Relaxed crystal structures

Rb7Si2O7(NO3) (R3), relaxed in r2SCAN:
{"group": "R3", "cell": {"a": 6.298, "c": 37.046}, "sites": [["Rb", "3a", 0, 0, 0.1275], ["Rb", "3a", 0, 0, 0.238], ["Rb", "3a", 0, 0, 0.334], ["Rb", "3a", 0, 0, 0.4308], ["Rb", "3a", 0, 0, 0.6123], ["Rb", "3a", 0, 0, 0.7123], ["Rb", "3a", 0, 0, 0.8776], ["Si", "3a", 0, 0, 0.0477], ["Si", "3a", 0, 0, 0.9585], ["N", "3a", 0, 0, 0.5152], ["O", "3a", 0, 0, 0.0031], ["O", "9b", 0.0576, 0.2677, 0.0626], ["O", "9b", 0.1921, 0.275, 0.9437], ["O", "9b", 0.8809, 0.7698, 0.5151]]}

K9Sr2Si3O12(NO3) (R3), relaxed in r2SCAN:
{"group": "R3", "cell": {"a": 11.123, "c": 14.512}, "sites": [["K", "9b", 0.2041, 0.3459, 0.094], ["K", "9b", 0.8676, 0.6719, 0.8869], ["K", "9b", 0.3304, 0.1153, 0.149], ["Sr", "3a", 0, 0, 0.3186], ["Sr", "3a", 0, 0, 0.6483], ["Si", "9b", 0.5189, -0.0015, -0.0108], ["N", "3a", 0, 0, 0.0066], ["O", "9b", 0.6571, 0.1094, 0.0499], ["O", "9b", 0.4795, 0.0933, 0.9247], ["O", "9b", 0.5523, 0.8963, 0.923], ["O", "9b", 0.3978, 0.8941, 0.0599], ["O", "9b", 0.117, 0.0093, 0.0064]]}

K10LaSi3O12(NO3) (R3), relaxed in r2SCAN:
{"group": "R3", "cell": {"a": 11.501, "c": 13.265}, "sites": [["K", "3a", 0, 0, 0], ["K", "9b", 0.0106, 0.5422, 0.3634], ["K", "9b", 0.0204, 0.5117, 0.8461], ["K", "9b", 0.143, 0.361, 0.4588], ["La", "3a", 0, 0, 0.2979], ["Si", "9b", 0.1768, 0.8134, 0.9351], ["N", "3a", 0, 0, 0.6296], ["O", "9b", 0.0096, 0.3811, 0.6429], ["O", "9b", 0.0402, 0.8028, 0.8907], ["O", "9b", 0.1234, 0.0412, 0.6296], ["O", "9b", 0.1445, 0.6964, 0.0235], ["O", "9b", 0.1841, 0.0844, 0.1809]]}

K14LaTcSi4O20 (I-4), relaxed in r2SCAN:
{"group": "I-4", "cell": {"a": 13.13, "c": 7.9}, "sites": [["K", "2b", 0, 0, 0.5], ["K", "2d", 0, 0.5, 0.75], ["K", "8g", 0.1119, 0.2266, 0.3183], ["K", "8g", 0.1287, 0.2105, 0.7666], ["K", "8g", 0.2851, 0.0796, 0.0623], ["La", "2c", 0, 0.5, 0.25], ["Si", "8g", 0.1946, 0.3894, 0.0434], ["Tc", "2a", 0, 0, 0], ["O", "8g", 0.1816, 0.4292, 0.2416], ["O", "8g", 0.0779, 0.3996, -0.0275], ["O", "8g", 0.278, 0.4581, -0.0636], ["O", "8g", 0.2302, 0.2692, 0.0407], ["O", "8g", 0.9887, 0.1058, 0.1264]]}

Na14LaTcSi4O20 (I-4), relaxed in r2SCAN:
{"group": "I-4", "cell": {"a": 12.221, "c": 6.981}, "sites": [["Na", "2b", 0, 0, 0.5], ["Na", "2d", 0, 0.5, 0.75], ["Na", "8g", 0.1147, 0.2237, 0.3025], ["Na", "8g", 0.1248, 0.2173, 0.7647], ["Na", "8g", 0.2818, 0.0769, 0.0557], ["La", "2c", 0, 0.5, 0.25], ["Si", "8g", 0.2059, 0.386, 0.0161], ["Tc", "2a", 0, 0, 0], ["O", "8g", 0.1881, 0.4428, 0.228], ["O", "8g", 0.082, 0.3843, 0.9268], ["O", "8g", 0.2964, 0.4529, 0.8864], ["O", "8g", 0.2452, 0.258, 0.0381], ["O", "8g", 0.9711, 0.1104, 0.1424]]}

KNa13LaTcSi4O20 (I-4), relaxed in r2SCAN:
{"group": "I-4", "cell": {"a": 12.244, "c": 7.102}, "sites": [["K", "2b", 0, 0, 0.5], ["Na", "2d", 0, 0.5, 0.75], ["Na", "8g", 0.1212, 0.2236, 0.2919], ["Na", "8g", 0.1232, 0.223, 0.7599], ["Na", "8g", 0.2782, 0.0775, 0.039], ["La", "2c", 0, 0.5, 0.25], ["Si", "8g", 0.2028, 0.3879, 0.0097], ["Tc", "2a", 0, 0, 0], ["O", "8g", 0.1919, 0.4497, 0.2152], ["O", "8g", 0.0756, 0.3838, 0.9376], ["O", "8g", 0.2876, 0.4495, 0.8659], ["O", "8g", 0.2444, 0.2605, 0.0346], ["O", "8g", 0.9649, 0.1083, 0.1402]]}

KNa13LaTcSi4O20 (P1), relaxed in r2SCAN:
{"group": "P1", "cell": {"a": 9.753, "b": 9.76, "c": 9.745, "alpha": 94.92, "beta": 99.67, "gamma": 140.81}, "sites": [["K", "1a", 0.5498, 0.4799, -0.0298], ["La", "1a", 0.9282, 0.7083, 0.5944], ["Na", "1a", 0.2862, 0.9425, 0.2379], ["Na", "1a", 0.5908, -0.049, 0.7485], ["Na", "1a", -0.032, 0.2234, 0.4047], ["Na", "1a", 0.4655, 0.3743, 0.2953], ["Na", "1a", 0.8176, 0.4189, 0.8714], ["Na", "1a", 0.2051, 0.6439, 0.4615], ["Na", "1a", 0.6945, 1.0199, 0.1197], ["Na", "1a", -0.0279, 0.1145, 0.6642], ["Na", "1a", 0.95, 0.8988, 0.3398], ["Na", "1a", 0.3545, -0.0225, 0.9057], ["Na", "1a", 0.7062, 0.211, 0.516], ["Na", "1a", 0.1997, 0.5277, 0.0932], ["Na", "1a", 0.4541, 0.5279, 0.6266], ["Tc", "1a", 0.0231, 0.0102, -0.0215], ["Si", "1a", 0.4383, 0.226, 0.6176], ["Si", "1a", 0.7943, 0.4176, 0.221], ["Si", "1a", 0.1516, 0.5361, 0.7797], ["Si", "1a", 0.5489, 0.7308, 0.3922], ["O", "1a", 0.216, 0.2932, 0.0649], ["O", "1a", 0.124, 0.0022, 0.8531], ["O", "1a", 1.0111, 0.9008, 0.1139], ["O", "1a", 0.7542, 0.8657, 0.8862], ["O", "1a", 0.6586, 0.493, 0.7384], ["O", "1a", 0.4988, 0.2475, 0.4672], ["O", "1a", 0.4106, 0.0598, 0.6854], ["O", "1a", 0.1969, 0.1243, 0.584], ["O", "1a", 0.9164, 0.64, 0.3529], ["O", "1a", 0.959, 0.5268, 0.1219], ["O", "1a", 0.7921, 0.2766, 0.303], ["O", "1a", 0.5239, 0.2485, 0.1236], ["O", "1a", 0.3903, 0.7758, 0.9169], ["O", "1a", 0.2013, 0.4857, 0.645], ["O", "1a", -0.0225, 0.3152, 0.8355], ["O", "1a", 1.0178, 0.5729, 0.7101], ["O", "1a", 0.6069, -0.0857, 0.5086], ["O", "1a", 0.6567, 0.828, 0.263], ["O", "1a", 0.6881, 0.7113, 0.4894], ["O", "1a", 0.2696, 0.4769, 0.3271]]}

KNa13LaTcSi4O20 (P1), relaxed in r2SCAN:
{"group": "P1", "cell": {"a": 9.406, "b": 9.218, "c": 9.442, "alpha": 96.04, "beta": 100.19, "gamma": 135.18}, "sites": [["K", "1a", 0.515, 0.4083, 0.3122], ["Na", "1a", 0.0775, 0.1902, 0.6541], ["Na", "1a", 0.5855, 0.9237, 0.1208], ["Na", "1a", 0.834, 0.4845, 0.8945], ["Na", "1a", 0.9804, 0.8923, 0.338], ["Na", "1a", 0.536, 0.637, 0.6406], ["Na", "1a", 0.1197, 0.45, 0.0783], ["Na", "1a", 0.3668, 0.0165, 0.9061], ["Na", "1a", 0.1313, 0.3558, 0.3584], ["Na", "1a", 0.9609, 0.7684, 0.6503], ["Na", "1a", 0.6597, 0.0105, 0.7996], ["Na", "1a", 0.2429, 0.8447, 0.2127], ["Na", "1a", 0.505, 0.487, 0.9428], ["Na", "1a", 0.2414, 0.7471, 0.501], ["La", "1a", 0.7335, 0.2431, 0.5162], ["Tc", "1a", 0.0195, 0.0123, 0.0054], ["Si", "1a", 0.3944, 0.2191, 0.5921], ["Si", "1a", 0.6459, 0.8421, 0.4144], ["Si", "1a", 0.7899, 0.3754, 0.169], ["Si", "1a", 0.1785, 0.5824, 0.8103], ["O", "1a", 0.6605, 0.4201, 0.6493], ["O", "1a", 0.8149, 0.0814, 0.3901], ["O", "1a", 0.6251, 0.2221, 0.2592], ["O", "1a", 0.9585, 0.3172, 0.7626], ["O", "1a", 0.3292, 0.0271, 0.4639], ["O", "1a", 0.5515, 0.87, 0.5341], ["O", "1a", 1.0344, 0.5139, 0.272], ["O", "1a", 0.1068, 0.6427, 0.6766], ["O", "1a", 0.3145, 0.1525, 0.737], ["O", "1a", 0.455, 0.6448, 0.2543], ["O", "1a", 0.7786, 0.5394, 0.1307], ["O", "1a", 0.3917, 0.6442, 0.8167], ["O", "1a", 0.2868, 0.2817, 0.5037], ["O", "1a", 0.7818, 0.8065, 0.5003], ["O", "1a", 0.7189, 0.2145, 0.0077], ["O", "1a", 0.2182, 0.7082, 0.9744], ["O", "1a", 0.2018, 0.0148, 0.0764], ["O", "1a", 0.1436, 0.2331, 0.9462], ["O", "1a", 0.9305, 1.0278, 0.1441], ["O", "1a", 0.8064, 0.7763, 0.8539]]}
